Relaxed structures: P42/mnm MnF2(110) on Fm-3m MgO(100)

2 cells of MnF2(110) on 5 of MgO(100), with [1-10] along [01-3]; the film is strained by +0.6% and −3.2% in the plane and +1.5% along its normal. The learned potential PET-MAD placed the film on the substrate, for up to three pairs of terminations. DFT then relaxed up to 6 Å on each side of the interface, with the rest of the substrate held and the rest of the film rigid, and the same atoms of each slab alone.

The interface (48 F, 45 Mg, 24 Mn and 45 O atoms), relaxed in r2SCAN+rVV10:
162
Lattice="2.9591 5.9181 0 -5.9181 2.9591 0 0 0 53.76" pbc="T T F"
O -1.482 1.479 7.451
Mg -2.962 2.959 7.467
Mg -0.003 2.959 7.467
O -4.441 4.438 7.451
O -1.482 4.438 7.451
O 1.477 4.438 7.451
Mg -2.962 5.918 7.467
Mg -0.003 5.918 7.467
Mg 2.956 5.918 7.467
O -1.482 7.397 7.451
Mg -1.482 1.479 9.555
O -2.962 2.958 9.574
O -0.003 2.959 9.574
Mg -4.441 4.439 9.555
Mg -1.482 4.439 9.555
Mg 1.477 4.439 9.555
O -2.962 5.918 9.574
O -0.003 5.918 9.574
O 2.956 5.918 9.574
Mg -1.482 7.397 9.555
Mg -2.961 2.959 11.65
Mg -0.002 2.959 11.65
Mg -2.961 5.918 11.65
Mg -0.002 5.918 11.65
Mg 2.957 5.918 11.65
O -1.481 1.479 11.667
O -4.44 4.438 11.667
O -1.481 4.438 11.667
O 1.478 4.438 11.667
O -1.481 7.397 11.667
O 0 0 13.75
Mg -1.48 1.48 13.75
O -2.959 2.959 13.75
O 0 2.959 13.75
Mg -4.439 4.439 13.75
Mg -1.48 4.439 13.75
Mg 1.48 4.439 13.75
O -2.959 5.918 13.75
O 0 5.918 13.75
Mg -1.48 7.398 13.75
Mg 0 0 15.842
O -1.48 1.48 15.842
Mg -2.959 2.959 15.842
Mg 0 2.959 15.842
O -4.439 4.439 15.842
O -1.48 4.439 15.842
O 1.48 4.439 15.842
Mg -2.959 5.918 15.842
Mg 0 5.918 15.842
O -1.48 7.398 15.842
O 0 0 17.935
Mg -1.48 1.48 17.935
O -2.959 2.959 17.935
O 0 2.959 17.935
Mg -4.439 4.439 17.935
Mg -1.48 4.439 17.935
Mg 1.48 4.439 17.935
O -2.959 5.918 17.935
O 0 5.918 17.935
Mg -1.48 7.398 17.935
O -1.474 1.48 20.038
Mg -5.914 2.959 20.038
Mg -2.964 2.957 20.038
Mg 0.004 2.961 20.038
O -4.439 4.438 20.041
O -1.486 4.438 20.037
O 1.483 4.441 20.034
Mg -2.964 5.918 20.038
Mg 0 5.918 20.03
O -1.483 7.395 20.034
Mg -1.466 1.48 22.132
O -2.978 2.95 22.134
O 0.019 2.967 22.134
Mg -1.493 4.437 22.132
Mg 1.489 4.44 22.139
O 0 5.918 22.1
Mg -1.489 7.395 22.139
Mg -4.439 4.438 22.165
O -2.972 5.936 22.161
O -2.946 8.858 22.161
Mg 0 5.918 24.116
O -1.487 1.461 24.171
Mg -2.912 2.954 24.231
Mg -0.047 2.962 24.232
O -1.472 4.455 24.17
Mg 0.002 0.027 24.308
O -4.439 4.437 24.291
Mg -2.961 5.888 24.308
O 1.46 4.506 24.381
O -1.461 7.328 24.38
F 0.123 2.928 26.18
F -3.083 2.981 26.178
F -3.175 6.096 26.454
F -2.744 8.692 26.461
Mn 1.26 4.813 26.73
Mn -1.264 7.015 26.732
Mn -4.44 4.435 26.817
F -0.827 4.96 27.155
F 0.819 6.865 27.166
Mn -1.481 2.953 27.531
F 0.161 2.033 28.434
F -3.134 3.858 28.435
F 1.441 4.847 28.887
F -1.444 6.966 28.894
F -2.015 1.762 30.233
F -0.96 4.114 30.219
Mn -0.007 5.897 30.18
Mn -2.966 7.375 30.335
Mn 0.06 2.26 30.446
Mn -3.037 3.614 30.445
F -5.083 3.274 30.549
F -3.811 5.56 30.548
F 1.471 5.154 31.703
F -1.488 6.633 31.703
F -0.009 2.195 32.452
F -2.968 3.674 32.452
Mn -1.488 2.934 33.812
Mn -4.447 4.414 33.812
F -0.589 4.733 33.812
Mn 1.471 5.154 33.812
F -3.548 6.213 33.812
Mn -1.488 6.633 33.812
F 0.571 7.054 33.812
F -2.388 8.533 33.812
F -0.009 2.195 35.173
F -2.968 3.674 35.173
F 1.471 5.154 35.922
F -1.488 6.633 35.922
F -2.069 1.774 37.282
Mn -0.009 2.195 37.282
F -5.028 3.254 37.282
Mn -2.968 3.674 37.282
F -0.908 4.095 37.282
F -3.867 5.574 37.282
Mn -0.009 5.894 37.282
Mn -2.968 7.373 37.282
F 1.471 5.154 38.642
F -1.488 6.633 38.642
F -0.009 2.195 39.391
F -2.968 3.674 39.391
Mn -1.488 2.934 40.751
Mn -4.447 4.414 40.751
F -0.589 4.733 40.751
Mn 1.471 5.154 40.751
F -3.548 6.213 40.751
Mn -1.488 6.633 40.751
F 0.571 7.054 40.751
F -2.388 8.533 40.751
F -0.009 2.195 42.112
F -2.968 3.674 42.112
F 1.471 5.154 42.86
F -1.488 6.633 42.86
F -2.069 1.774 44.221
Mn -0.009 2.195 44.221
F -5.028 3.254 44.221
Mn -2.968 3.674 44.221
F -0.908 4.095 44.221
F -3.867 5.574 44.221
Mn -0.009 5.894 44.221
Mn -2.968 7.373 44.221
F 1.471 5.154 45.581
F -1.488 6.633 45.581

The strained slab of P42/mnm MnF2(110) alone (48 F and 24 Mn atoms), relaxed in r2SCAN+rVV10:
72
Lattice="2.9591 5.9181 0 -5.9181 2.9591 0 0 0 33.6" pbc="T T F"
F 0.004 2.207 6.866
F -2.955 3.686 6.867
Mn -1.476 2.945 8.03
Mn -4.436 4.425 8.03
F -0.547 4.806 8.087
F -3.506 6.285 8.087
F 0.552 7.003 8.09
F -2.407 8.482 8.09
Mn 1.482 5.164 8.25
Mn -1.477 6.644 8.249
F 0.003 2.205 9.516
F -2.957 3.683 9.516
F 1.483 5.164 10.273
F -1.477 6.644 10.272
F -2.055 1.786 11.62
Mn 0.004 2.205 11.579
F -5.015 3.266 11.62
Mn -2.956 3.685 11.578
F -0.897 4.104 11.62
F -3.856 5.583 11.621
Mn 0.003 5.904 11.648
Mn -2.956 7.384 11.648
F 1.482 5.164 12.956
F -1.477 6.644 12.956
F 0.003 2.205 13.705
F -2.956 3.685 13.705
Mn -1.477 2.945 15.065
Mn -4.436 4.425 15.065
F -0.577 4.744 15.065
Mn 1.482 5.164 15.065
F -3.536 6.223 15.065
Mn -1.477 6.644 15.065
F 0.583 7.064 15.065
F -2.376 8.544 15.065
F 0.003 2.205 16.426
F -2.956 3.685 16.426
F 1.482 5.164 17.174
F -1.477 6.644 17.174
F -2.057 1.785 18.535
Mn 0.003 2.205 18.535
F -5.016 3.264 18.535
Mn -2.956 3.685 18.535
F -0.896 4.105 18.535
F -3.855 5.585 18.535
Mn 0.003 5.904 18.535
Mn -2.956 7.383 18.535
F 1.482 5.164 19.895
F -1.477 6.644 19.895
F 0.003 2.205 20.644
F -2.956 3.685 20.644
Mn -1.477 2.945 22.004
Mn -4.436 4.425 22.004
F -0.577 4.744 22.004
Mn 1.482 5.164 22.004
F -3.536 6.223 22.004
Mn -1.477 6.644 22.004
F 0.583 7.064 22.004
F -2.376 8.544 22.004
F 0.003 2.205 23.365
F -2.956 3.685 23.365
F 1.482 5.164 24.113
F -1.477 6.644 24.113
F -2.057 1.785 25.474
Mn 0.003 2.205 25.474
F -5.016 3.264 25.474
Mn -2.956 3.685 25.474
F -0.896 4.105 25.474
F -3.855 5.585 25.474
Mn 0.003 5.904 25.474
Mn -2.956 7.383 25.474
F 1.482 5.164 26.834
F -1.477 6.644 26.834
